Relaxed structures: amorphous SiO2/HfO2 with an oxide layer of 75% W and 25% Te

Each slab has the added oxide between SiO2 below and HfO2 above. Learned potentials melted, quenched and relaxed it. DFT then relaxed only its middle, for up to 12 steps.

A slab (Hf24O118Si24Te2W6), relaxed in r2SCAN:
174
Lattice="10.5 0 0 0 10.5 0 0 0 31" pbc="T T F"
O 2.996 5.014 5.377
O 5.246 6.572 5.718
O 5.366 3.873 5.778
Si 4.455 5.193 6.08
O 0.257 4.085 6.341
O 7.318 8.254 6.312
Si 1.819 4.564 6.444
O 7.016 1.911 6.516
O 10.146 8.079 6.666
Si 5.887 7.631 6.802
O 3.101 0.407 6.898
Si 5.922 2.995 7.038
O 2.465 3.141 6.966
O 1.563 6.036 7.108
O 4.772 8.794 7.055
Si 8.675 8.676 7.15
O 8.685 10.321 7.199
Si 0.922 7.451 7.547
O 2.119 8.527 7.484
Si 8.118 1.306 7.551
Si 3.167 1.871 7.646
Si 3.418 9.474 7.631
O 9.255 2.443 7.662
O 4.248 5.209 7.738
O 4.739 2.2 7.794
Si 10.026 3.853 7.795
O 6.521 4.073 8.129
O 9.201 5.213 8.195
O 6.17 6.789 8.176
Si 5.619 5.339 8.648
O 8.483 7.932 8.576
O 0.644 3.569 8.949
O 7.323 1.287 8.965
O 0.328 7.123 9.04
O 2.486 1.594 9.101
Si 9.276 6.598 9.094
O 3.622 9.763 9.234
Si 3.486 0.647 10.046
O 4.908 1.36 10.176
O 5.299 5.327 10.172
Si 6.495 1.472 10.341
Si 0.896 3.484 10.573
O 8.593 6.41 10.572
O 6.834 2.968 10.854
O 2.414 3.917 11.027
O 0.584 1.984 11.122
O 8.402 8.937 11.31
O 10.293 4.415 11.384
O 3.008 0.281 11.526
O 6.218 7.471 11.472
O 6.798 0.435 11.551
Si 5.417 6.073 11.593
Si 7.878 7.447 11.612
O 3.912 5.824 12.144
Si 6.396 3.568 12.296
Si 3.398 4.262 12.3
Si 7.987 10.154 12.305
O 9.213 0.661 12.392
O 4.777 3.355 12.406
O 6.517 5.186 12.395
Si 0.049 1.476 12.566
Si 2.743 0.378 13.093
Te 9.288 4.313 13.113
O 8.301 7.126 13.161
O 1.148 0.537 13.251
O 7.64 3.117 13.257
O 10.269 2.772 13.542
O 2.558 3.914 13.643
O 7.62 9.534 13.758
O 3.521 1.541 13.869
O 3.174 9.482 13.869
Si 7.805 8.05 14.461
O 3.943 5.985 14.669
Si 2.926 2.775 14.774
O 10.398 5.337 14.765
O 6.321 7.511 14.874
O 1.576 2.177 15.476
O 1.663 7.581 15.637
O 6.234 4.877 15.707
O 8.79 7.934 15.716
W 2.902 9.268 15.682
W 5.124 6.367 15.807
O 1.144 10.006 15.865
O 3.813 3.285 15.98
W 0.704 6.159 16.129
O 7.61 1.299 16.15
O 4.18 8.15 16.272
O 3.462 0.244 16.395
O 1.851 5.015 16.782
O 8.589 3.82 16.905
W 1.199 1.088 16.969
O 9.987 1.444 17.154
W 7.099 4.446 17.441
O 4.394 5.782 17.41
O 7.178 9.493 17.361
O 7.225 6.307 17.499
W 8.144 0.503 17.557
O 10.223 6.561 17.579
O 5.715 3.22 17.744
Hf 3.453 4.008 17.821
Hf 8.476 7.928 17.835
O 1.893 2.503 18.108
O 9.543 9.686 18.072
O 1.655 10.471 18.32
O 7.536 1.351 19.061
O 7.332 4.349 19.357
O 1.988 4.69 19.502
O 7.188 7.955 19.532
O 4.613 1.225 19.606
O 4.445 4.162 19.639
O 9.952 4.523 19.732
O 9.688 7.832 19.703
O 1.723 7.941 19.668
O 4.521 7.949 19.778
Hf 0.493 9.593 19.765
O 10.223 1.109 19.887
Hf 5.892 2.67 19.867
Hf 0.679 2.908 19.932
Te 5.829 6.589 19.954
Hf 0.678 6.254 20.102
O 2.128 10.022 20.988
Hf 3.571 0.938 21.239
Hf 8.624 1.026 21.233
O 2.206 2.658 21.156
Hf 8.529 4.5 21.203
Hf 3.192 8.184 21.207
O 7.425 2.697 21.303
Hf 3.283 4.499 21.252
Hf 8.386 8.16 21.28
O 7.501 9.932 21.298
O 7.321 6.272 21.364
O 2.139 6.254 21.512
O 4.694 6.171 21.629
O 9.982 9.651 21.622
O 4.739 2.787 21.717
O 9.958 2.888 21.689
O 9.896 6.204 21.702
O 4.53 9.74 21.788
O 8.769 1.024 23.343
O 8.77 4.501 23.344
O 3.531 8.012 23.349
O 8.782 8.012 23.339
O 3.518 1.024 23.354
O 3.519 4.502 23.352
O 0.799 1.014 23.549
O 6.047 1.014 23.548
O 0.799 4.507 23.55
O 6.048 4.507 23.548
O 0.809 8.011 23.54
O 6.058 8.011 23.537
Hf 4.931 2.761 23.84
Hf 10.182 2.76 23.833
Hf 4.943 6.26 23.831
Hf 10.195 6.259 23.826
Hf 4.942 9.762 23.832
Hf 10.195 9.761 23.824
Hf 2.272 1.012 24.94
Hf 7.525 1.013 24.932
Hf 2.274 4.507 24.939
Hf 7.526 4.507 24.932
Hf 2.28 8.009 24.933
Hf 7.532 8.01 24.924
O 3.568 2.763 25.321
O 8.819 2.762 25.312
O 3.577 6.26 25.303
O 8.827 6.259 25.295
O 3.576 9.763 25.305
O 8.827 9.764 25.293
O 1.125 2.76 25.363
O 6.377 2.762 25.361
O 1.135 6.263 25.357
O 6.387 6.265 25.353
O 1.135 9.757 25.356
O 6.388 9.758 25.354

A slab (Hf24O118Si24Te2W6), relaxed in r2SCAN:
174
Lattice="10.5 0 0 0 10.5 0 0 0 31" pbc="T T F"
O 10.183 8.895 5.429
O 0.717 1.18 5.652
O 9.416 6.224 5.7
O 10.373 3.712 5.777
O 7.665 4.291 6.049
O 4.187 0.811 6.146
Si 0.645 10.102 6.124
O 5.076 3.48 6.192
Si 9.2 7.764 6.195
O 7.568 8.087 6.248
O 2.51 2.918 6.328
O 2.205 9.547 6.279
Si 9.216 4.729 6.353
Si 0.905 2.618 6.454
O 4.89 8.663 6.602
Si 3.995 2.358 6.72
Si 6.223 4.49 6.797
O 5.842 6.102 6.759
Si 3.746 9.859 6.82
Si 6.169 7.696 7.057
O 10.27 10.38 7.457
O 9.73 7.758 7.729
O 9.373 4.705 7.984
O 0.59 2.769 8.074
O 4.166 2.169 8.341
O 6.368 3.982 8.325
O 3.679 10.112 8.44
Si 9.988 9.17 8.471
O 6.127 0.39 8.622
O 6.428 7.874 8.681
Si 10.389 3.931 8.996
Si 4.596 0.791 9.103
O 0.977 9.071 9.091
O 8.571 9.499 9.148
O 8.347 1.484 9.401
Si 7.477 0.134 9.507
O 0.886 5.089 9.617
Si 6.308 4.215 9.908
O 6.947 5.704 10.117
Si 6.16 7.121 10.092
O 9.706 3.403 10.338
O 4.775 4.223 10.421
O 4.608 6.808 10.466
O 4.395 0.913 10.661
Si 8.531 2.382 10.721
Si 1.244 9.024 10.716
O 7.147 3.215 10.863
Si 1.18 5.821 11.045
O 1.028 7.437 11.024
O 7.024 10.428 11.047
O 2.684 9.507 11.215
Si 4.221 5.456 11.321
O 6.79 7.93 11.335
O 0.143 10.011 11.419
O 2.641 5.377 11.531
Si 3.779 0.016 11.874
O 8.959 1.522 12.003
Si 6.524 9.334 12.13
O 0.12 5.352 12.211
Te 8.914 6.227 12.285
O 4.971 9.57 12.439
Si 10.175 0.592 12.57
O 4.989 5.4 12.741
O 3.253 1.04 12.946
O 0.801 1.649 12.993
O 9.498 7.697 13.302
O 8.073 5.223 13.548
O 7.358 9.249 13.488
O 3.709 3.433 13.935
O 9.714 10.249 13.858
W 2.22 2.259 14.1
Si 4.773 4.619 14.156
Si 8.816 8.939 14.161
O 6.188 4.007 14.742
O 1.159 3.573 14.837
O 1.222 6.383 14.934
O 4.284 5.743 15.199
O 2.412 1.271 15.44
W 7.587 4.918 15.611
O 9.459 4.923 15.639
O 8.746 8.508 15.675
O 6.892 6.486 15.849
W 0.806 5.174 16.05
O 4.896 8.447 16.625
O 2.087 9.444 16.597
O 9.708 1.489 16.661
O 2.55 4.577 16.724
Si 3.714 5.679 16.709
O 4.46 2.551 16.879
O 2.889 7 17.153
O 7.508 4.269 17.254
O 0.54 6.169 17.575
W 3.31 8.747 17.554
Te 9.217 8.366 17.659
O 0.489 3.801 17.805
O 4.909 5.581 17.793
Hf 6.233 7.467 17.825
O 1.8 1.557 17.919
O 8.335 6.696 17.984
O 7.498 9.066 17.973
W 0.002 2.06 18.051
O 4.086 10.485 18.076
W 3.759 1.861 18.256
O 9.134 3.032 19.166
O 4.881 8.214 19.164
O 3.28 3.378 19.28
O 2.369 8.767 19.347
O 5.276 1.616 19.436
Hf 7.99 4.787 19.368
Hf 1.027 5.069 19.429
O 10.13 0.907 19.519
O 6.23 3.842 19.647
O 2.768 6.002 19.743
O 6.447 6.329 19.696
O 9.892 8.698 19.738
Hf 4.643 5.073 19.924
O 9.756 5.752 19.992
O 2.791 0.786 20.124
Hf 4.803 10.161 20.16
Hf 1.042 10.125 20.255
O 1.012 3.452 20.677
O 6.593 9.526 20.682
Hf 9.544 2.366 21.168
Hf 6.226 2.518 21.229
Hf 2.749 7.565 21.196
Hf 2.759 2.429 21.278
O 8.094 3.835 21.276
Hf 9.885 7.399 21.261
Hf 6.159 7.734 21.268
O 4.437 3.68 21.465
O 4.528 6.353 21.611
O 4.217 8.887 21.595
O 7.94 1.283 21.659
O 1.074 6.271 21.663
O 7.992 6.884 21.734
O 1.077 8.788 21.66
O 0.892 1.121 21.757
O 4.654 1.128 21.775
O 2.742 2.33 23.37
O 6.242 2.328 23.371
O 9.748 2.333 23.372
O 2.741 7.58 23.369
O 6.245 7.577 23.367
O 9.753 7.582 23.37
O 2.739 5.053 23.567
O 6.241 5.05 23.564
O 9.742 5.053 23.564
O 2.743 10.303 23.57
O 6.242 10.3 23.564
O 9.744 10.303 23.569
Hf 4.49 6.165 23.849
Hf 0.993 0.918 23.857
Hf 4.492 0.916 23.855
Hf 7.992 0.915 23.856
Hf 0.991 6.17 23.853
Hf 7.991 6.165 23.851
Hf 2.738 3.58 24.956
Hf 6.239 3.579 24.955
Hf 9.742 3.582 24.956
Hf 2.743 8.829 24.956
Hf 6.242 8.826 24.953
Hf 9.745 8.831 24.958
O 0.992 2.288 25.329
O 4.49 2.283 25.329
O 7.988 2.283 25.327
O 0.992 7.536 25.329
O 4.493 7.531 25.322
O 7.993 7.533 25.323
O 0.988 4.73 25.382
O 4.49 4.724 25.377
O 7.99 4.726 25.378
O 0.994 9.979 25.386
O 4.494 9.973 25.381
O 7.991 9.975 25.381

A slab (Hf24O118Si24Te2W6), relaxed in r2SCAN:
174
Lattice="10.5 0 0 0 10.5 0 0 0 31" pbc="T T F"
O 1.71 0.561 5.415
O 2.025 3.406 5.542
O 2.77 6.049 5.804
O 9.518 6.581 5.794
O 8.828 3.955 5.853
O 4.935 7.755 5.917
O 2.35 8.626 5.922
O 10.242 9.147 5.888
Si 1.447 2 6.135
O 10.325 1.927 6.258
Si 1.227 9.735 6.258
O 7.623 1.511 6.363
Si 3.375 7.465 6.373
Si 2.111 4.739 6.518
O 7.717 8.217 6.469
Si 8.882 2.516 6.63
Si 9.522 5.212 6.637
Si 9.323 7.994 6.576
Si 6.15 8.318 6.889
O 0.576 4.932 7.016
O 5.924 9.937 6.981
Si 6.875 0.625 7.529
O 2.175 1.933 7.593
O 3.033 4.495 7.814
O 1.116 10.161 7.847
O 8.635 5.38 8.004
O 3.365 7.484 7.998
O 9.944 7.774 8.083
O 8.842 2.826 8.228
O 5.944 7.46 8.269
O 8.086 10.448 8.374
O 5.98 1.523 8.521
Si 1.67 0.915 8.745
Si 8.258 4.146 8.98
Si 4.543 7.228 9.087
O 6.67 3.954 9.203
Si 3.495 4.416 9.341
Si 10.343 7.75 9.646
O 2.822 0.388 9.73
O 0.782 1.915 9.747
Si 5.865 2.646 9.685
O 4.327 3.091 9.723
O 4.354 5.743 9.701
Si 8.291 10.023 9.928
O 2.15 4.247 10.196
O 1.335 8.093 10.207
O 4.407 8.323 10.24
O 9.51 9.023 10.189
O 10.099 6.305 10.337
O 8.693 4.264 10.518
O 6.996 9.248 10.548
O 8.538 0.846 10.829
Si 1.352 3.01 10.864
O 6.344 2.157 11.164
Si 2.658 0.541 11.341
Si 9.767 5.093 11.387
O 0.306 3.876 11.742
O 2.344 2.072 11.792
Si 1.436 8.504 11.793
Si 4.21 8.732 11.778
O 1.424 10.133 11.885
O 4.011 10.36 11.916
Si 7.501 1.349 11.981
Si 6.927 9.029 12.173
O 2.885 8.008 12.346
O 8.14 8.122 12.639
O 5.531 8.318 12.598
O 0.281 7.899 12.686
O 6.895 0.042 12.751
O 9.303 5.782 12.777
O 8.319 2.093 13.155
Si 9.396 7.341 13.304
O 4.16 10.139 14.819
O 9.365 7.626 14.865
Te 2.905 1.093 15.043
W 8.647 1.703 15.013
O 10.264 2.261 15.03
O 4.258 2.345 15.073
O 8.623 10.433 15.103
O 6.96 2.703 15.214
O 6.502 8.333 15.457
O 1.764 9.091 15.608
W 4.82 8.775 15.913
O 4.987 4.756 16.138
O 3.849 7.376 16.097
Hf 8.342 8.592 16.315
W 5.63 3.203 16.401
O 2.576 0.896 16.881
O 8.509 1.801 16.974
W 1.199 8.492 17.138
O 0.717 6.761 17.188
O 8.339 6.853 17.211
O 10.108 9.346 17.434
O 5.002 9.46 17.507
O 4.711 2.192 17.628
O 6.886 3.705 17.69
O 7.593 9.446 18.102
O 2.205 3.336 18.154
O 9.479 4.019 18.265
Te 6.235 5.981 18.448
Hf 9.679 6.038 18.462
O 2.228 8.899 18.526
W 3.056 1.784 18.584
W 8.403 2.56 18.657
O 6.918 1.603 19.316
O 3.363 6.132 19.265
O 4.089 0.352 19.399
O 9.592 1.284 19.373
O 5.842 7.582 19.428
O 1.675 0.938 19.46
O 7.868 5.794 19.461
Hf 5.82 9.678 19.509
Hf 9.082 9.707 19.496
O 9.485 7.747 19.673
Hf 2.201 4.601 19.832
O 5.606 5.008 19.916
O 0.633 5.888 19.951
O 3.642 2.81 20.091
O 8.273 3.338 20.494
Hf 2.571 9.66 20.521
O 7.477 10.001 20.649
O 4.431 8.878 20.847
O 0.343 9.514 20.773
O 0.989 3.288 20.889
Hf 4.225 6.789 20.926
Hf 0.524 1.506 21.283
Hf 7.42 5.102 21.348
Hf 0.216 7.39 21.301
O 2.227 7.718 21.3
Hf 7.341 1.649 21.44
O 3.196 4.944 21.593
O 2.266 0.624 21.942
O 5.537 1.052 21.94
Hf 4.346 3.13 21.915
O 6.216 3.492 21.914
O 9.206 0.997 22.002
O 9.204 6.019 21.952
O 5.847 6.149 22.045
O 0.518 2.038 23.612
O 4.024 2.034 23.618
O 7.525 2.041 23.623
O 0.523 7.284 23.608
O 4.033 7.282 23.613
O 7.54 7.289 23.617
O 0.528 4.756 23.81
O 4.029 4.755 23.814
O 7.528 4.762 23.82
O 0.526 10.01 23.802
O 4.031 10.007 23.805
O 7.529 10.011 23.812
Hf 2.277 0.622 24.091
Hf 5.78 0.625 24.104
Hf 9.277 0.629 24.097
Hf 2.279 5.869 24.095
Hf 5.78 5.873 24.102
Hf 9.282 5.877 24.099
Hf 0.525 3.285 25.201
Hf 4.025 3.284 25.206
Hf 7.526 3.291 25.21
Hf 0.529 8.538 25.192
Hf 4.031 8.536 25.196
Hf 7.534 8.539 25.202
O 2.27 1.988 25.567
O 5.772 1.991 25.579
O 9.278 1.996 25.575
O 2.276 4.432 25.629
O 5.773 4.434 25.634
O 9.279 4.439 25.631
O 2.279 7.241 25.561
O 5.784 7.242 25.572
O 9.289 7.245 25.574
O 2.28 9.682 25.616
O 5.779 9.682 25.626
O 9.282 9.689 25.624

A slab (Hf24O118Si24Te2W6), relaxed in r2SCAN:
174
Lattice="10.5 0 0 0 10.5 0 0 0 31" pbc="T T F"
O 8.546 9.016 5.343
O 9.991 1.163 5.54
O 8.214 6.169 5.573
O 1.482 3.083 5.969
O 9.409 3.753 5.986
Si 7.879 7.685 6.107
Si 9.007 10.452 6.095
O 6.736 4.058 6.169
O 7.59 0.715 6.312
Si 10.462 2.546 6.33
O 2.165 5.665 6.252
O 6.249 7.796 6.262
Si 8.198 4.75 6.416
O 4.088 3.887 6.59
O 3.49 7.952 6.556
Si 2.477 4.132 6.737
O 5.176 10.099 6.778
Si 4.969 8.501 7
Si 5.566 3.624 7.218
Si 2.273 7.023 7.151
O 0.841 7.789 7.2
Si 6.334 0.602 7.33
O 9.816 9.944 7.42
O 5.664 2.043 7.53
O 8.616 7.689 7.545
O 10.492 2.224 7.912
Si 10.016 8.405 7.921
O 8.33 4.993 8.033
O 2.137 4.033 8.322
O 5.89 4.426 8.617
O 4.992 8.235 8.589
O 6.987 0.029 8.695
O 2.608 6.528 8.675
Si 7.31 4.896 9.297
Si 0.076 1.685 9.419
Si 2.296 5.158 9.481
O 10.251 8.018 9.45
O 0.96 0.361 9.659
O 9.038 1.397 9.804
Si 7.863 0.341 10.008
Si 4.259 8.598 10.012
O 2.756 9.216 10.043
O 7.198 6.282 10.131
O 7.855 3.81 10.378
O 0.925 5.248 10.386
O 0.751 2.706 10.455
O 3.482 4.681 10.481
O 8.443 9.449 10.57
O 5.115 9.732 10.794
O 4.22 7.268 10.903
Si 9.689 8.47 10.882
Si 1.644 10.042 10.889
O 6.946 0.861 11.219
Si 0.695 3.989 11.417
O 0.47 9.135 11.578
Si 7.548 6.599 11.697
O 8.983 7.345 11.792
Si 8.173 3.855 11.979
Si 3.513 4.458 12.093
O 2.158 0.422 12.167
O 9.789 3.833 12.214
O 6.301 7.339 12.389
Te 6.132 10.077 12.391
O 4.62 3.361 12.48
O 1.958 4.074 12.454
Si 4.661 7.161 12.46
O 7.686 5.266 12.562
O 7.263 2.807 12.779
O 4.061 5.739 12.902
O 5.146 1.021 13.035
Si 5.743 2.534 13.269
O 4.196 8.363 13.396
O 7.937 0.243 13.73
O 1.617 7.342 13.671
Si 1.831 0.572 13.781
O 0.26 0.037 14.014
O 1.843 2.106 14.278
O 2.663 10.01 14.664
W 2.653 8.071 14.817
W 9.23 0.531 14.867
O 5.838 2.682 14.88
O 9.374 2.254 15.099
Te 0.86 3.537 15.376
O 3.727 6.792 15.546
O 5.844 10.424 15.551
W 5.625 1.449 16.293
O 2.311 4.589 16.256
O 1.659 7.91 16.351
O 8.926 10.181 16.404
O 3.877 1.866 16.484
O 9.723 4.665 16.792
O 1.055 2.457 16.85
O 8.995 7.352 16.928
O 7.053 1.901 17.324
Hf 2.742 6.435 17.395
O 3.89 8.288 17.678
Hf 2.855 3.062 17.761
O 4.729 5.658 17.869
W 9.364 5.923 17.959
O 6.525 8.65 18.063
O 5.226 0.463 18.19
O 7.415 5.348 18.154
Hf 8.667 9.044 18.16
O 0.662 6.373 18.275
O 5.03 3.195 18.693
W 4.968 9.197 18.706
O 2.486 4.708 18.848
O 0.018 9.256 18.782
W 5.88 4.845 18.969
O 2.184 1.873 19.082
Hf 6.656 1.652 19.4
O 8.562 7.436 19.404
O 7.933 0.013 19.514
O 2.698 7.136 19.691
O 3.11 9.972 19.656
O 9.616 5.125 19.801
O 7.208 3.507 19.963
Hf 1.433 8.853 20.07
O 9.676 1.883 20.194
Hf 1.255 5.471 20.237
O 5.119 8.576 20.445
O 5.43 5.739 20.473
Hf 1.149 1.874 20.649
O 5.511 0.924 20.798
O 0.403 7.26 21.003
O 0.53 10.398 21.145
Hf 8.94 3.563 21.224
O 0.6 3.741 21.194
Hf 9.003 0.157 21.306
Hf 8.948 7.022 21.311
Hf 3.935 0.048 21.443
Hf 3.941 6.961 21.37
O 2.649 5.525 21.78
O 8.219 8.811 21.843
O 2.717 1.554 21.872
O 7.99 1.78 21.921
O 8.099 5.312 21.917
O 2.856 8.702 21.889
O 4.018 0.013 23.532
O 9.27 0.015 23.541
O 4.017 3.517 23.534
O 9.267 3.518 23.541
O 4.019 7.016 23.532
O 9.27 7.014 23.539
O 1.49 0.02 23.731
O 6.742 0.022 23.731
O 1.489 3.52 23.729
O 6.741 3.521 23.732
O 1.491 7.019 23.731
O 6.743 7.021 23.733
Hf 2.604 1.771 24.016
Hf 7.856 1.771 24.023
Hf 2.605 5.27 24.017
Hf 7.857 5.271 24.025
Hf 2.606 8.77 24.017
Hf 7.858 8.771 24.024
Hf 0.022 0.019 25.124
Hf 5.269 0.019 25.117
Hf 0.022 3.519 25.123
Hf 5.27 3.519 25.118
Hf 0.022 7.019 25.123
Hf 5.27 7.02 25.119
O 1.168 1.771 25.545
O 3.975 1.768 25.487
O 6.416 1.77 25.545
O 9.226 1.771 25.496
O 1.169 5.269 25.543
O 3.977 5.271 25.488
O 6.416 5.269 25.546
O 9.227 5.271 25.499
O 1.168 8.771 25.544
O 3.976 8.768 25.49
O 6.416 8.772 25.545
O 9.228 8.767 25.498

A slab (Hf24O118Si24Te2W6), relaxed in r2SCAN:
174
Lattice="10.5 0 0 0 10.5 0 0 0 31" pbc="T T F"
O 1.194 2.421 5.321
O 9.444 0.815 5.681
O 3.773 2.955 5.746
O 1.853 4.984 5.704
O 1.628 7.661 5.799
Si 2.246 3.444 6.039
O 3.962 6.274 6.025
O 5.391 8.342 5.955
O 7.312 9.922 5.98
O 5.031 0.62 6.095
Si 0.433 1.247 6.143
O 1.341 10.381 6.1
O 9.752 8.802 6.269
Si 2.404 6.354 6.394
O 6.418 5.698 6.526
Si 0.856 8.887 6.537
Si 8.786 10.09 6.532
Si 5.823 9.786 6.569
Si 4.861 2.137 6.653
O 6.269 3.005 6.665
Si 5.295 6.881 6.669
Si 6.443 4.4 7.518
O 0.125 1.775 7.646
O 2.088 3.343 7.638
O 2.34 6.485 8.023
O 1.108 8.76 8.135
O 8.699 10.322 8.148
O 4.353 1.982 8.205
O 5.719 9.681 8.197
O 5.27 7.155 8.271
O 5.158 4.375 8.514
O 7.704 4.504 8.549
Si 0.986 2.712 8.626
Si 1.553 7.498 9.037
Si 5.941 8.342 9.126
O 0.121 3.906 9.274
O 7.558 8.274 9.279
Si 4.666 3.085 9.356
Si 8.921 3.991 9.588
Si 8.314 9.688 9.561
O 0.322 6.68 9.67
O 1.507 1.796 9.808
O 7.268 0.237 10.212
O 8.404 2.608 10.242
O 3.41 3.639 10.176
O 2.353 8.14 10.297
O 5.781 2.48 10.363
O 9.596 9.519 10.521
O 5.268 8.3 10.592
Si 7.142 1.731 10.813
O 9.171 5.075 10.801
Si 0.18 5.83 11.031
O 2.615 0.161 11.347
Si 1.614 1.424 11.365
O 1.568 5.082 11.396
Si 2.804 4.051 11.615
Si 2.342 9.087 11.629
O 7.688 7.434 11.873
O 0.171 0.984 11.967
Si 10.063 9.963 12.012
O 2.186 2.676 12.222
Si 5.149 8.327 12.22
O 10.156 6.67 12.291
O 7.15 1.457 12.405
O 6.811 4.918 12.436
O 0.879 9.052 12.383
O 4.021 4.668 12.473
O 3.577 8.639 12.545
W 8.341 6.073 12.706
O 6.117 9.484 12.785
O 5.294 6.916 13.02
O 8.799 9.964 13.026
Si 5.37 5.31 13.101
Si 7.258 0.045 13.245
O 9.384 4.576 13.591
O 8.295 6.702 14.422
O 5.482 4.744 14.645
O 6.971 0.371 14.783
O 3.515 2.958 15.07
O 1.141 5.841 15.088
Hf 9.696 5.451 15.254
Te 0.886 0.273 15.871
W 4.506 3.937 16.024
O 2.686 0.007 16.193
O 3.445 5.462 16.265
O 8.944 4.089 16.431
O 0.723 2.08 16.569
O 8.214 9.033 16.557
Hf 7.17 0.16 16.716
W 1.798 6.232 16.772
O 2.417 7.942 16.771
O 8.58 1.514 16.925
O 5.547 2.59 16.92
O 10.375 6.913 17.009
O 6.054 5.293 17.21
O 0.301 9.882 17.399
O 1.041 4.521 17.485
O 5.237 0.19 17.555
Te 9.742 2.867 17.6
O 5.135 7.991 17.59
O 3.541 3.471 17.82
Hf 3.553 9.386 17.807
Hf 9.463 8.403 17.941
W 6.127 6.666 18.283
W 4.517 1.902 18.464
O 3.137 0.791 18.632
O 2.385 6.22 18.613
O 7.844 7.128 18.565
O 7.805 10.161 18.821
Hf 2.065 4.142 19.331
O 3.035 8.74 19.639
O 5.868 1.624 19.733
O 5.434 6.082 19.81
O 0.06 8.559 19.779
O 0.815 2.676 19.884
O 3.76 2.847 20.065
O 0.411 5.6 20.051
O 5.671 9.322 20.142
Hf 1.81 7.176 20.366
W 7.233 10.205 20.532
O 2.859 5.267 20.843
O 8.841 0.718 20.994
O 8.829 3.746 21.229
O 8.072 8.79 21.261
Hf 10.199 2.248 21.471
Hf 4.831 2.055 21.595
Hf 4.273 9.085 21.62
Hf 10.042 9.328 21.588
O 3.672 0.469 21.736
Hf 9.872 5.314 21.659
Hf 4.595 5.804 21.703
O 3.122 7.484 21.884
O 6.301 0.558 22.033
O 0.626 0.425 22.103
O 5.499 3.994 22.093
O 0.408 7.463 22.06
O 0.688 3.968 22.206
O 5.682 7.482 22.161
O 4.659 2.213 23.763
O 9.909 2.214 23.761
O 4.658 5.716 23.762
O 9.908 5.716 23.76
O 4.658 9.213 23.76
O 9.909 9.216 23.76
O 1.937 2.207 23.958
O 7.187 2.208 23.958
O 1.937 5.706 23.957
O 7.187 5.706 23.959
O 1.937 9.207 23.957
O 7.187 9.207 23.957
Hf 0.823 0.457 24.246
Hf 6.074 0.457 24.245
Hf 0.824 3.957 24.245
Hf 6.074 3.959 24.247
Hf 0.825 7.457 24.243
Hf 6.074 7.457 24.246
Hf 3.41 2.206 25.347
Hf 8.661 2.208 25.347
Hf 3.409 5.707 25.346
Hf 8.66 5.707 25.345
Hf 3.41 9.206 25.345
Hf 8.66 9.207 25.346
O 4.705 0.459 25.718
O 9.956 0.462 25.719
O 4.705 3.961 25.718
O 9.956 3.962 25.716
O 4.705 7.462 25.719
O 9.956 7.462 25.716
O 2.265 0.456 25.771
O 7.515 0.457 25.77
O 2.264 3.956 25.772
O 7.515 3.957 25.774
O 2.264 7.456 25.77
O 7.515 7.457 25.771
